Relaxed point defects in YHoLi2Te4 (P-3m1)

Each is one defect in a periodic cell, named by the atoms that it adds and removes. Nearby atoms may have rearranged, and its site needn't be the most stable one. Unless it was free, the lattice is the bulk crystal's, which may come from another functional.

One Te vacancy (Ho7Li14Te27Y7, charge +2), loosely relaxed in r2SCAN+rVV10:
55
Lattice="-8.5413 -7.3969 0 -10.6766 3.6985 0 0 0 -14.2073" pbc="T T T"
Y -12.811 -0.002 -14.172
Te -12.822 -4.922 -12.371
Te -8.543 -4.938 -12.379
Te -10.66 -1.251 -12.363
Te -6.39 -1.25 -12.371
Te -14.974 -1.25 -12.364
Te -2.133 -1.214 -12.36
Te -8.559 2.444 -12.368
Li -8.536 -7.376 -10.733
Li -15.014 -3.743 -10.705
Li -10.655 -3.718 -10.737
Li -6.427 -3.715 -10.737
Li -12.814 0.002 -10.736
Li -8.474 -0.042 -10.702
Li -4.284 0.068 -10.707
Te -12.908 -2.423 -8.971
Te -4.177 -2.397 -8.968
Te -10.653 1.13 -8.969
Te -6.403 1.235 -8.891
Te -10.611 -6.124 -8.824
Te -8.544 -2.542 -8.825
Te -17.144 -2.427 -8.835
Ho -10.886 -3.581 -7.241
Ho -6.199 -3.573 -7.243
Ho -10.664 3.465 -7.235
Ho -15.017 -3.704 -7.098
Ho -8.502 -0.056 -7.092
Ho -12.805 0 -7.089
Ho -4.249 0.057 -7.101
Te -12.781 -4.91 -5.308
Te -10.672 -1.302 -5.306
Te -6.403 -1.285 -5.302
Te -15.008 -1.215 -5.313
Te -2.088 -1.188 -5.313
Te -8.58 2.474 -5.304
Li -14.933 -3.713 -3.514
Li -12.815 0.001 -3.505
Li -8.528 0.008 -3.503
Li -4.276 -0.005 -3.514
Li -10.884 -3.592 -3.423
Li -6.193 -3.577 -3.435
Li -10.678 3.457 -3.423
Te -10.65 -6.15 -1.889
Te -17.105 -2.453 -1.89
Te -8.534 -2.5 -1.887
Te -12.842 -2.445 -1.818
Te -4.233 -2.444 -1.817
Te -10.668 1.19 -1.818
Te -6.398 1.23 -1.847
Y -14.976 -3.704 -0.007
Y -10.682 -3.701 -0.006
Y -6.4 -3.703 -0.009
Y -8.52 -0.031 -0.004
Y -4.256 0.023 -0.003
Y -10.676 3.69 -0.007

One Ho vacancy (Ho6Li14Te28Y7, charge -3), loosely relaxed in r2SCAN+rVV10:
55
Lattice="-8.5413 -7.3969 0 -10.6766 3.6985 0 0 0 -14.2073" pbc="T T T"
Y -6.419 -3.703 -14.196
Y -8.536 0.014 -14.197
Y -4.263 -0.004 -14.195
Te -12.83 -4.919 -12.394
Te -8.554 -4.939 -12.38
Te -10.681 -1.254 -12.394
Te -14.93 -1.234 -12.395
Te -6.41 -1.239 -12.367
Te -2.135 -1.241 -12.381
Te -8.547 2.468 -12.382
Li -10.739 -3.758 -10.558
Li -6.353 -3.784 -10.565
Li -14.966 -3.62 -10.557
Li -12.721 0.001 -10.556
Li -8.642 0.001 -10.564
Li -4.222 0.092 -10.562
Li -8.54 -7.389 -10.074
Te -10.737 -6.117 -8.937
Te -12.81 -2.455 -8.869
Te -8.521 -2.473 -8.91
Te -17.008 -2.438 -8.942
Te -4.264 -2.444 -8.909
Te -10.68 1.174 -8.926
Te -6.417 1.225 -8.911
Ho -10.639 -3.77 -7.106
Ho -6.446 -3.77 -7.112
Ho -15.028 -3.71 -7.109
Ho -4.191 0.005 -7.108
Ho -12.774 0.073 -7.104
Ho -8.576 0.069 -7.112
Te -12.801 -4.928 -5.3
Te -8.536 -4.872 -5.285
Te -14.954 -1.255 -5.304
Te -2.211 -1.263 -5.27
Te -10.696 -1.227 -5.304
Te -6.41 -1.245 -5.343
Te -8.48 2.415 -5.278
Li -10.678 3.689 -4.147
Li -14.995 -3.792 -3.653
Li -10.577 -3.701 -3.65
Li -6.495 -3.699 -3.656
Li -4.253 -0.081 -3.656
Li -8.478 0.057 -3.655
Li -12.864 0.082 -3.649
Te -10.673 -6.169 -1.832
Te -17.082 -2.46 -1.834
Te -12.808 -2.461 -1.848
Te -4.286 -2.467 -1.817
Te -8.538 -2.445 -1.819
Te -10.663 1.239 -1.833
Te -6.388 1.219 -1.819
Y -14.956 -3.697 -0.016
Y -10.682 -3.714 -0.015
Y -12.799 0.005 -0.017
Y 0 -0.001 -0.003

One Ho vacancy (Ho6Li14Te28Y7, charge -2, atomic moments summing to 0.6 μB), relaxed in r2SCAN+rVV10:
55
Lattice="-8.5413 -7.3969 0 -10.6766 3.6985 0 0 0 -14.2073" pbc="T T T"
Y -6.418 -3.705 -14.192
Y -8.537 0.015 -14.196
Y -4.26 -0.008 -14.194
Te -12.836 -4.919 -12.389
Te -8.553 -4.943 -12.377
Te -10.685 -1.255 -12.387
Te -14.929 -1.234 -12.391
Te -6.411 -1.238 -12.363
Te -2.134 -1.244 -12.377
Te -8.545 2.47 -12.376
Li -10.743 -3.778 -10.606
Li -6.366 -3.79 -10.606
Li -14.986 -3.638 -10.603
Li -12.721 0.006 -10.596
Li -8.65 -0.003 -10.602
Li -4.224 0.065 -10.607
Li -0.007 -0.001 -10.195
Te -10.729 -6.118 -8.93
Te -8.525 -2.467 -8.907
Te -17.014 -2.437 -8.945
Te -12.817 -2.441 -8.877
Te -4.264 -2.448 -8.915
Te -10.665 1.206 -8.904
Te -6.398 1.234 -8.911
Ho -10.642 -3.76 -7.104
Ho -6.44 -3.768 -7.113
Ho -15.018 -3.699 -7.106
Ho -4.199 0 -7.107
Ho -12.776 0.068 -7.1
Ho -8.578 0.059 -7.11
Te -12.818 -4.934 -5.303
Te -8.553 -4.905 -5.313
Te -14.953 -1.251 -5.299
Te -6.401 -1.258 -5.336
Te -2.206 -1.263 -5.268
Te -10.694 -1.234 -5.307
Te -8.488 2.416 -5.284
Li -19.212 -3.699 -4.024
Li -14.993 -3.766 -3.607
Li -10.568 -3.697 -3.612
Li -6.497 -3.707 -3.619
Li -4.233 -0.061 -3.61
Li -12.851 0.089 -3.607
Li -8.474 0.076 -3.608
Te -12.809 -2.463 -1.851
Te -10.672 -6.17 -1.837
Te -17.083 -2.457 -1.839
Te -4.29 -2.467 -1.823
Te -8.533 -2.447 -1.827
Te -10.663 1.243 -1.837
Te -6.383 1.22 -1.823
Y -14.96 -3.694 -0.017
Y -10.679 -3.715 -0.015
Y -12.8 0.006 -0.019
Y -10.676 3.697 -0.002

One Y vacancy (Ho7Li14Te28Y6, charge -3), loosely relaxed in r2SCAN+rVV10:
55
Lattice="-8.5413 -7.3969 0 -10.6766 3.6985 0 0 0 -14.2073" pbc="T T T"
Te -12.802 -4.927 -12.373
Te -8.537 -4.882 -12.357
Te -14.952 -1.256 -12.374
Te -10.692 -1.225 -12.373
Te -6.41 -1.242 -12.417
Te -8.484 2.419 -12.353
Te -2.201 -1.26 -12.344
Li -10.676 3.69 -11.211
Li -15.001 -3.792 -10.733
Li -10.572 -3.703 -10.729
Li -6.499 -3.701 -10.737
Li -4.249 -0.083 -10.736
Li -12.862 0.086 -10.728
Li -8.475 0.065 -10.732
Te -10.672 -6.165 -8.9
Te -17.081 -2.458 -8.903
Te -12.808 -2.463 -8.919
Te -4.285 -2.469 -8.891
Te -8.538 -2.445 -8.892
Te -10.665 1.234 -8.903
Te -6.383 1.221 -8.892
Ho -14.959 -3.697 -7.115
Ho -10.678 -3.714 -7.113
Ho -6.416 -3.705 -7.091
Ho -12.795 0.007 -7.116
Ho -8.538 0.018 -7.093
Ho -4.258 -0.005 -7.092
Ho -10.673 3.694 -7.103
Te -12.829 -4.92 -5.319
Te -8.55 -4.937 -5.308
Te -10.678 -1.255 -5.317
Te -14.925 -1.235 -5.32
Te -6.408 -1.238 -5.292
Te -2.133 -1.238 -5.308
Te -8.541 2.468 -5.31
Li -10.737 -3.765 -3.476
Li -6.349 -3.785 -3.484
Li -14.966 -3.619 -3.475
Li -12.715 0.004 -3.475
Li -8.644 0.005 -3.484
Li -4.214 0.092 -3.48
Li -8.536 -7.393 -2.997
Te -10.729 -6.123 -1.858
Te -17.012 -2.438 -1.867
Te -12.805 -2.455 -1.795
Te -8.518 -2.468 -1.838
Te -4.262 -2.441 -1.835
Te -10.677 1.179 -1.847
Te -6.416 1.224 -1.835
Y -10.634 -3.765 -0.001
Y -6.442 -3.77 -0.008
Y -15.028 -3.707 -0.007
Y -4.191 0.004 -0.003
Y -12.775 0.073 0.001
Y -8.575 0.068 -0.007

One Y vacancy (Ho7Li14Te28Y6, charge -2, atomic moments summing to 0.6 μB), relaxed in r2SCAN+rVV10:
55
Lattice="-8.5413 -7.3969 0 -10.6766 3.6985 0 0 0 -14.2073" pbc="T T T"
Y -10.638 -3.759 -14.206
Y -12.772 0.069 -14.203
Te -12.817 -4.932 -12.371
Te -8.552 -4.918 -12.383
Te -6.4 -1.258 -12.408
Te -14.953 -1.248 -12.369
Te -10.693 -1.234 -12.372
Te -8.494 2.424 -12.357
Te -2.196 -1.262 -12.34
Li -19.21 -3.7 -11.084
Li -14.997 -3.764 -10.687
Li -10.561 -3.698 -10.691
Li -6.502 -3.707 -10.697
Li -4.228 -0.062 -10.688
Li -12.85 0.092 -10.686
Li -8.474 0.082 -10.687
Te -10.672 -6.166 -8.905
Te -17.083 -2.456 -8.907
Te -12.806 -2.462 -8.923
Te -4.289 -2.468 -8.893
Te -8.531 -2.443 -8.896
Te -10.663 1.237 -8.906
Te -6.38 1.219 -8.896
Ho -14.958 -3.695 -7.116
Ho -10.677 -3.713 -7.114
Ho -6.415 -3.705 -7.089
Ho -12.797 0.008 -7.118
Ho -8.537 0.016 -7.092
Ho -4.257 -0.008 -7.091
Ho -10.675 3.695 -7.103
Te -12.833 -4.922 -5.317
Te -8.551 -4.938 -5.306
Te -10.682 -1.256 -5.313
Te -14.924 -1.231 -5.318
Te -6.407 -1.238 -5.288
Te -2.133 -1.244 -5.304
Te -8.542 2.467 -5.306
Li -10.742 -3.782 -3.523
Li -6.364 -3.792 -3.525
Li -14.985 -3.638 -3.523
Li -12.712 0.007 -3.514
Li -8.652 -0.001 -3.52
Li -4.216 0.064 -3.524
Li -0.005 0 -3.127
Te -10.72 -6.123 -1.853
Te -17.019 -2.439 -1.872
Te -8.522 -2.466 -1.837
Te -4.26 -2.451 -1.844
Te -12.815 -2.442 -1.802
Te -10.661 1.218 -1.829
Te -6.396 1.234 -1.84
Y -6.44 -3.77 -0.008
Y -15.017 -3.699 -0.002
Y -4.196 0.001 -0.001
Y -8.578 0.059 -0.005

One interstitial Te atom (Ho7Li14Te29Y7, charge -2), relaxed in r2SCAN+rVV10:
57
Lattice="-8.5413 -7.3969 0 -10.6766 3.6985 0 0 0 -14.2073" pbc="T T T"
Y -10.661 -3.709 -14.198
Y -8.539 -0.008 -14.201
Y -4.269 -0.022 -14.199
Y -10.664 3.673 -14.189
Te -14.94 -1.25 -12.654
Te -8.511 -4.959 -12.394
Te -12.806 -4.934 -12.399
Te -10.672 -1.251 -12.392
Te -2.147 -1.274 -12.392
Te -6.411 -1.248 -12.394
Te -8.529 2.454 -12.377
Li -14.88 -3.789 -10.67
Li -12.729 -0.057 -10.666
Li -6.399 -3.617 -10.639
Li -8.55 -0.023 -10.579
Li -10.332 -3.92 -10.458
Li -4.307 0.321 -10.492
Li -10.926 3.479 -10.493
Te -14.941 -1.296 -9.247
Te -12.284 -2.814 -8.856
Te -8.433 -2.467 -8.884
Te -4.331 -1.915 -8.851
Te -10.729 1.11 -8.888
Te -6.482 1.325 -8.908
Te -17.657 -2.726 -8.788
Te -10.693 -6.216 -8.743
Ho -6.269 -3.806 -7.298
Ho -14.951 -3.568 -7.279
Ho -12.95 -0.112 -7.297
Ho -8.54 -0.028 -7.08
Ho -10.505 -3.779 -6.877
Ho -4.315 0.147 -6.896
Ho -10.823 3.524 -6.857
Te -6.462 -1.294 -5.276
Te -10.695 -1.208 -5.288
Te -8.489 2.412 -5.275
Te -8.412 -5.029 -5.171
Te -12.841 -4.809 -5.18
Te -2.294 -1.361 -5.187
Te -14.947 -1.26 -5.244
Li -14.998 -3.69 -3.657
Li -6.352 -3.701 -3.661
Li -12.811 -0.099 -3.664
Li -8.541 -0.03 -3.635
Li -4.346 0.015 -3.555
Li -10.607 -3.712 -3.547
Li -10.672 3.629 -3.526
Te -17.1 -2.497 -1.85
Te -12.772 -2.499 -1.856
Te -4.267 -2.451 -1.854
Te -10.666 -6.184 -1.806
Te -8.555 -2.458 -1.843
Te -10.64 1.232 -1.844
Te -6.405 1.189 -1.844
Y -14.945 -3.746 -0.074
Y -6.422 -3.693 -0.073
Y -12.775 -0.008 -0.075

One interstitial Ho atom (Ho8Li14Te28Y7, charge +3), loosely relaxed in r2SCAN+rVV10:
57
Lattice="-8.5413 -7.3969 0 -10.6766 3.6985 0 0 0 -14.2073" pbc="T T T"
Te -14.962 -1.258 -12.694
Te -8.565 -4.958 -12.422
Te -12.795 -4.937 -12.419
Te -10.651 -1.279 -12.405
Te -6.395 -1.203 -12.404
Te -2.152 -1.225 -12.414
Te -8.595 2.45 -12.411
Li -14.971 -4.519 -10.866
Li -7.137 -3.29 -10.85
Li -12.047 0.413 -10.849
Li -10.611 -3.789 -10.706
Li -8.536 -0.003 -10.656
Li -0.11 -0.019 -10.7
Li -4.232 0.105 -10.703
Ho -14.935 -1.216 -9.897
Te -10.661 -6.153 -8.846
Te -17.199 -2.513 -8.831
Te -12.683 -2.53 -8.828
Te -8.601 -2.428 -8.796
Te -4.256 -2.312 -8.809
Te -6.379 1.181 -8.806
Te -10.607 1.286 -8.794
Ho -14.956 -3.788 -6.966
Ho -10.595 -3.76 -6.965
Ho -6.477 -3.637 -6.961
Ho -12.712 0.036 -6.96
Ho -8.524 0.006 -7
Ho -0.083 -0.025 -6.962
Ho -4.247 0.113 -6.966
Te -14.944 -1.23 -5.321
Te -12.805 -4.895 -5.21
Te -8.515 -4.949 -5.204
Te -10.662 -1.253 -5.243
Te -6.377 -1.218 -5.233
Te -2.167 -1.239 -5.207
Te -8.554 2.479 -5.237
Li -19.199 -3.689 -3.498
Li -14.973 -3.663 -3.524
Li -10.691 -3.688 -3.502
Li -6.357 -3.691 -3.519
Li -12.82 -0.04 -3.519
Li -8.539 0.004 -3.534
Li -4.262 -0.016 -3.498
Te -10.673 -6.164 -1.876
Te -17.076 -2.46 -1.866
Te -12.824 -2.464 -1.863
Te -4.261 -2.478 -1.861
Te -8.572 -2.449 -1.907
Te -6.405 1.191 -1.909
Te -10.645 1.252 -1.898
Y -8.542 -7.388 -0.063
Y -14.959 -3.808 -0.112
Y -10.694 -3.705 -0.066
Y -6.489 -3.648 -0.103
Y -12.73 0.031 -0.096
Y -8.538 -0.005 -0.052
Y -4.267 -0.012 -0.062

One interstitial Ho atom (Ho8Li14Te28Y7, charge +2, atomic moments summing to 0.6 μB), loosely relaxed in r2SCAN+rVV10:
57
Lattice="-8.5413 -7.3969 0 -10.6766 3.6985 0 0 0 -14.2073" pbc="T T T"
Te -14.958 -1.251 -12.685
Te -8.559 -4.95 -12.413
Te -12.789 -4.94 -12.416
Te -10.649 -1.269 -12.404
Te -6.395 -1.203 -12.403
Te -2.147 -1.223 -12.414
Te -8.582 2.452 -12.406
Li -14.957 -4.487 -10.83
Li -7.097 -3.299 -10.812
Li -12.069 0.403 -10.832
Li -10.605 -3.801 -10.678
Li -0.113 -0.022 -10.672
Li -4.24 0.111 -10.673
Li -8.531 0.001 -10.624
Ho -14.926 -1.216 -9.861
Te -10.66 -6.162 -8.854
Te -12.68 -2.569 -8.837
Te -17.212 -2.517 -8.844
Te -8.601 -2.426 -8.806
Te -4.283 -2.291 -8.821
Te -6.392 1.188 -8.806
Te -10.616 1.273 -8.805
Ho -14.949 -3.774 -6.982
Ho -10.622 -3.731 -6.974
Ho -6.462 -3.651 -6.981
Ho -12.78 0.005 -7.026
Ho -8.544 0.004 -6.995
Ho -0.099 -0.032 -6.962
Ho -4.235 0.076 -6.977
Te -14.95 -1.232 -5.299
Te -12.802 -4.899 -5.212
Te -8.515 -4.945 -5.211
Te -10.663 -1.235 -5.237
Te -6.384 -1.222 -5.241
Te -2.151 -1.245 -5.2
Te -8.55 2.48 -5.24
Li -12.813 -0.036 -3.562
Li -19.201 -3.689 -3.523
Li -14.969 -3.658 -3.548
Li -10.691 -3.678 -3.53
Li -6.358 -3.694 -3.545
Li -8.549 0.003 -3.55
Li -4.248 -0.022 -3.529
Te -10.668 -6.161 -1.863
Te -17.076 -2.457 -1.86
Te -12.817 -2.463 -1.858
Te -4.256 -2.475 -1.857
Te -8.567 -2.448 -1.892
Te -6.399 1.193 -1.902
Te -10.643 1.258 -1.884
Y -8.537 -7.388 -0.056
Y -14.955 -3.802 -0.107
Y -10.688 -3.702 -0.062
Y -6.485 -3.647 -0.1
Y -12.725 0.034 -0.101
Y -8.539 -0.004 -0.051
Y -4.264 -0.013 -0.06

One interstitial Y atom (Ho7Li14Te28Y8, charge +3), relaxed in r2SCAN+rVV10:
57
Lattice="-8.5413 -7.3969 0 -10.6766 3.6985 0 0 0 -14.2073" pbc="T T T"
Te -14.959 -1.258 -12.721
Te -8.571 -4.957 -12.423
Te -12.794 -4.945 -12.42
Te -10.652 -1.28 -12.405
Te -6.395 -1.203 -12.406
Te -2.151 -1.221 -12.415
Te -8.596 2.447 -12.414
Li -14.971 -4.55 -10.872
Li -7.167 -3.274 -10.858
Li -12.014 0.435 -10.859
Li -10.62 -3.79 -10.701
Li -8.535 -0.004 -10.656
Li -0.108 -0.011 -10.698
Li -4.227 0.099 -10.698
Y -14.931 -1.211 -9.913
Te -10.659 -6.155 -8.845
Te -17.2 -2.51 -8.837
Te -12.684 -2.529 -8.827
Te -8.6 -2.424 -8.794
Te -4.259 -2.315 -8.815
Te -6.381 1.178 -8.805
Te -10.602 1.288 -8.792
Ho -14.957 -3.771 -6.974
Ho -10.6 -3.756 -6.966
Ho -6.463 -3.64 -6.968
Ho -12.725 0.032 -6.967
Ho -8.524 0.006 -6.993
Ho -0.077 -0.021 -6.962
Ho -4.244 0.102 -6.967
Te -14.945 -1.229 -5.313
Te -12.809 -4.892 -5.197
Te -8.511 -4.948 -5.197
Te -10.665 -1.251 -5.235
Te -6.378 -1.217 -5.228
Te -2.161 -1.242 -5.201
Te -8.554 2.48 -5.232
Li -19.2 -3.688 -3.493
Li -14.977 -3.661 -3.523
Li -10.691 -3.69 -3.498
Li -6.354 -3.69 -3.519
Li -12.823 -0.043 -3.518
Li -8.54 0.004 -3.532
Li -4.259 -0.02 -3.497
Te -10.675 -6.165 -1.866
Te -17.083 -2.46 -1.867
Te -12.821 -2.47 -1.865
Te -4.26 -2.474 -1.861
Te -8.577 -2.446 -1.903
Te -6.404 1.181 -1.906
Te -10.642 1.252 -1.896
Y -8.539 -7.389 -0.061
Y -14.961 -3.814 -0.117
Y -10.698 -3.703 -0.063
Y -6.494 -3.645 -0.109
Y -12.723 0.036 -0.102
Y -4.265 -0.019 -0.06
Y -8.543 -0.008 -0.047

One interstitial Y atom (Ho7Li14Te28Y8, charge +2, atomic moments summing to 0.6 μB), loosely relaxed in r2SCAN+rVV10:
57
Lattice="-8.5413 -7.3969 0 -10.6766 3.6985 0 0 0 -14.2073" pbc="T T T"
Te -14.955 -1.254 -12.727
Te -8.561 -4.952 -12.415
Te -12.789 -4.94 -12.417
Te -10.649 -1.272 -12.404
Te -6.396 -1.204 -12.404
Te -2.148 -1.224 -12.415
Te -8.584 2.451 -12.407
Li -14.958 -4.508 -10.835
Li -7.116 -3.29 -10.817
Li -12.042 0.419 -10.841
Li -10.608 -3.803 -10.675
Li -0.113 -0.018 -10.67
Li -4.238 0.109 -10.67
Li -8.53 0.001 -10.62
Y -14.922 -1.214 -9.883
Te -10.659 -6.163 -8.851
Te -12.664 -2.572 -8.82
Te -17.225 -2.519 -8.833
Te -8.603 -2.423 -8.801
Te -4.282 -2.276 -8.806
Te -6.392 1.186 -8.801
Te -10.614 1.275 -8.799
Ho -14.948 -3.77 -6.983
Ho -10.617 -3.733 -6.966
Ho -6.459 -3.651 -6.981
Ho -12.783 0.004 -7.026
Ho -8.543 0.004 -6.99
Ho -0.101 -0.032 -6.955
Ho -4.234 0.08 -6.969
Te -14.95 -1.232 -5.296
Te -12.803 -4.898 -5.209
Te -8.513 -4.944 -5.206
Te -10.663 -1.234 -5.233
Te -6.385 -1.222 -5.238
Te -2.151 -1.246 -5.194
Te -8.549 2.48 -5.237
Li -12.814 -0.037 -3.563
Li -19.201 -3.688 -3.522
Li -14.97 -3.658 -3.55
Li -10.693 -3.678 -3.529
Li -6.357 -3.694 -3.546
Li -8.55 0.002 -3.55
Li -4.248 -0.023 -3.528
Te -10.669 -6.16 -1.863
Te -17.078 -2.459 -1.862
Te -12.817 -2.464 -1.862
Te -4.258 -2.474 -1.859
Te -8.572 -2.448 -1.894
Te -6.401 1.189 -1.905
Te -10.641 1.259 -1.886
Y -8.538 -7.389 -0.058
Y -14.955 -3.81 -0.115
Y -10.69 -3.702 -0.063
Y -6.49 -3.646 -0.106
Y -12.721 0.037 -0.108
Y -8.54 -0.006 -0.051
Y -4.265 -0.014 -0.062

Te in place of one Li atom (Ho7Li13Te29Y7, charge +1), loosely relaxed in r2SCAN+rVV10:
56
Lattice="-8.5413 -7.3969 0 -10.6766 3.6985 0 0 0 -14.2073" pbc="T T T"
Y -8.542 -7.213 -14.089
Te -8.562 -4.504 -12.467
Te -12.813 -4.86 -12.398
Te -14.968 -1.212 -12.387
Te -6.342 -1.172 -12.4
Te -10.705 -1.149 -12.366
Te -2.29 -1.293 -12.327
Te -8.392 2.332 -12.318
Te -10.641 3.539 -11.048
Li -14.838 -3.664 -10.616
Li -10.714 -3.64 -10.642
Li -6.371 -3.638 -10.646
Li -8.49 -0.176 -10.571
Li -12.867 -0.148 -10.563
Li -4.364 0.053 -10.608
Te -17.049 -2.505 -8.954
Te -10.695 -6.194 -8.944
Te -12.821 -2.534 -8.879
Te -8.533 -2.532 -8.886
Te -4.262 -2.522 -8.887
Te -6.417 1.165 -8.882
Te -10.673 0.963 -8.753
Ho -14.952 -3.789 -7.085
Ho -10.664 -3.741 -7.084
Ho -6.412 -3.737 -7.098
Ho -4.281 -0.076 -7.095
Ho -10.679 3.586 -7.142
Ho -12.842 -0.094 -7.026
Ho -8.519 -0.105 -7.028
Te -12.813 -5.009 -5.305
Te -8.542 -5.024 -5.332
Te -14.999 -1.32 -5.285
Te -6.379 -1.311 -5.264
Te -2.129 -1.277 -5.298
Te -8.563 2.401 -5.29
Te -10.69 -1.326 -5.236
Li -10.643 -3.753 -3.606
Li -15.001 -3.723 -3.6
Li -6.416 -3.748 -3.599
Li -8.592 0.002 -3.559
Li -4.225 -0.005 -3.587
Li -12.783 0.06 -3.545
Li -10.676 3.691 -3.543
Te -12.832 -2.409 -1.91
Te -8.527 -2.428 -1.925
Te -10.652 -6.117 -1.825
Te -17.102 -2.425 -1.803
Te -4.215 -2.378 -1.84
Te -10.664 1.341 -1.755
Te -6.442 1.302 -1.841
Y -14.915 -3.605 -0.056
Y -10.7 -3.609 -0.079
Y -6.366 -3.602 -0.064
Y -8.563 -0.063 -0.05
Y -4.306 0.12 -0.064
Y -12.8 -0.016 -0.038

Te in place of one Li atom (Ho7Li13Te29Y7, charge +3), relaxed in r2SCAN+rVV10:
56
Lattice="-8.5413 -7.3969 0 -10.6766 3.6985 0 0 0 -14.2073" pbc="T T T"
Te -12.822 -4.92 -12.374
Te -14.936 -1.221 -12.37
Te -10.66 -1.246 -12.369
Te -6.4 -1.221 -12.394
Te -2.171 -1.238 -12.361
Te -8.515 2.449 -12.36
Te -8.54 -4.872 -12.339
Te -8.542 -7.394 -10.64
Li -14.844 -3.679 -10.646
Li -10.744 -3.619 -10.644
Li -6.352 -3.607 -10.649
Li -12.86 -0.097 -10.64
Li -8.471 -0.078 -10.645
Li -4.374 -0.011 -10.648
Te -10.703 -6.145 -8.919
Te -17.047 -2.456 -8.917
Te -12.813 -2.469 -8.889
Te -4.285 -2.476 -8.911
Te -8.555 -2.447 -8.91
Te -10.679 1.179 -8.94
Te -6.392 1.222 -8.906
Ho -14.895 -3.773 -7.066
Ho -10.652 -3.623 -7.068
Ho -6.445 -3.646 -7.082
Ho -4.305 -0.06 -7.072
Ho -12.895 -0.019 -7.07
Ho -8.487 -0.005 -7.065
Ho -10.683 3.689 -6.985
Te -12.776 -4.973 -5.321
Te -8.554 -4.929 -5.294
Te -15.008 -1.262 -5.333
Te -2.147 -1.251 -5.292
Te -10.692 -1.191 -5.316
Te -6.411 -1.244 -5.255
Te -8.539 2.454 -5.286
Li -8.54 -7.395 -3.564
Li -14.955 -3.699 -3.571
Li -10.658 -3.699 -3.575
Li -6.399 -3.718 -3.568
Li -12.815 0.023 -3.56
Li -8.562 0.002 -3.553
Li -4.261 0.007 -3.557
Te -10.675 -6.151 -1.852
Te -12.804 -2.446 -1.886
Te -8.523 -2.502 -1.83
Te -17.075 -2.445 -1.845
Te -4.212 -2.433 -1.815
Te -10.662 1.243 -1.843
Te -6.44 1.277 -1.828
Y -8.537 -7.383 -0.111
Y -10.727 -3.688 -0.043
Y -6.329 -3.673 -0.034
Y -14.91 -3.639 -0.038
Y -8.56 -0.066 -0.038
Y -12.775 -0.043 -0.025
Y -4.317 0.072 -0.041

Te in place of one Li atom (Ho7Li13Te29Y7, charge -1), relaxed in r2SCAN+rVV10:
56
Lattice="-8.5413 -7.3969 0 -10.6766 3.6985 0 0 0 -14.2073" pbc="T T T"
Y -8.662 0.246 -14.004
Te -12.667 -4.901 -12.442
Te -8.59 -4.871 -12.436
Te -6.462 -1.301 -12.365
Te -14.994 -1.186 -12.418
Te -2.478 -1.219 -12.445
Te -10.764 -1.287 -12.336
Te -7.371 2.234 -12.069
Te -10.093 2.386 -11.978
Li -10.603 -3.756 -10.656
Li -6.449 -3.775 -10.656
Li -14.739 -3.274 -10.565
Li -12.809 0.035 -10.602
Li -4.383 0.05 -10.619
Li -8.566 -0.17 -10.51
Te -10.698 -6.183 -8.894
Te -17.062 -2.485 -8.9
Te -8.539 -2.513 -8.852
Te -4.268 -2.489 -8.867
Te -12.786 -2.467 -8.838
Te -10.695 1.113 -8.726
Te -6.4 1.173 -8.74
Ho -10.686 3.675 -7.166
Ho -10.688 -3.76 -7.068
Ho -14.973 -3.715 -7.065
Ho -6.39 -3.74 -7.08
Ho -8.549 -0.059 -6.996
Ho -12.838 -0.024 -7.012
Ho -4.251 -0.023 -7.049
Te -8.543 -4.967 -5.281
Te -12.832 -4.935 -5.253
Te -2.136 -1.231 -5.257
Te -8.577 2.461 -5.268
Te -14.976 -1.26 -5.228
Te -10.702 -1.286 -5.235
Te -6.407 -1.286 -5.243
Li -14.989 -3.718 -3.589
Li -10.624 -3.636 -3.567
Li -4.385 -0.002 -3.567
Li -0.038 -0.005 -3.622
Li -6.457 -3.669 -3.54
Li -8.613 0.033 -3.491
Li -12.844 0.07 -3.544
Te -10.842 -6.082 -1.942
Te -12.782 -2.372 -1.904
Te -4.332 -2.442 -1.865
Te -6.536 1.298 -1.857
Te -17.138 -2.47 -1.817
Te -8.557 -2.313 -1.804
Te -10.736 1.291 -1.842
Y -8.784 -7.244 -0.135
Y -14.843 -3.572 -0.116
Y -10.656 -3.621 -0.066
Y -4.423 0.053 -0.063
Y -6.493 -3.659 -0.027
Y -12.862 0.063 -0.009

Te in place of one Li atom (Ho7Li13Te29Y7, charge -3), loosely relaxed in r2SCAN+rVV10:
56
Lattice="-8.5413 -7.3969 0 -10.6766 3.6985 0 0 0 -14.2073" pbc="T T T"
Y -10.687 3.675 -13.599
Te -8.547 -4.542 -12.452
Te -2.531 -1.433 -12.471
Te -8.174 2.239 -12.469
Te -12.752 -4.938 -12.435
Te -14.969 -1.307 -12.435
Te -10.722 -1.183 -12.436
Te -6.416 -1.25 -12.401
Li -14.866 -3.744 -10.665
Li -6.335 -3.669 -10.654
Li -10.681 -3.622 -10.657
Li -4.351 0.053 -10.652
Te -10.679 3.641 -10.665
Li -8.542 -0.075 -10.646
Li -12.877 -0.039 -10.64
Te -12.81 -2.466 -8.882
Te -6.458 1.222 -8.85
Te -11.02 -5.956 -8.831
Te -8.502 -2.524 -8.848
Te -4.242 -2.418 -8.847
Te -16.708 -2.285 -8.831
Te -10.673 0.796 -8.811
Ho -10.668 3.686 -7.73
Ho -14.914 -3.704 -7.033
Ho -10.695 -3.69 -7.039
Ho -6.359 -3.698 -7.042
Ho -8.541 -0.055 -7.029
Ho -12.811 -0.041 -7.026
Ho -4.303 0.023 -7.037
Te -8.533 -5.054 -5.419
Te -2.046 -1.179 -5.429
Te -8.638 2.5 -5.413
Te -12.818 -4.917 -5.185
Te -14.928 -1.256 -5.186
Te -10.682 -1.258 -5.178
Te -6.4 -1.255 -5.236
Li -10.618 -3.795 -3.56
Li -6.44 -3.802 -3.555
Li -15.058 -3.717 -3.573
Li -4.164 0.001 -3.568
Li -12.763 0.079 -3.558
Li -8.61 0.062 -3.558
Li -10.677 3.689 -3.559
Te -8.529 -2.47 -1.955
Te -4.292 -2.466 -1.956
Te -6.407 1.197 -1.973
Te -12.805 -2.47 -1.899
Te -10.579 -6.227 -1.724
Te -17.177 -2.54 -1.711
Te -10.686 1.334 -1.719
Y -14.912 -3.744 -0.087
Y -10.663 -3.666 -0.073
Y -6.409 -3.682 -0.07
Y -12.867 -0.018 -0.072
Y -8.517 -0.029 -0.071
Y -4.318 -0.011 -0.086
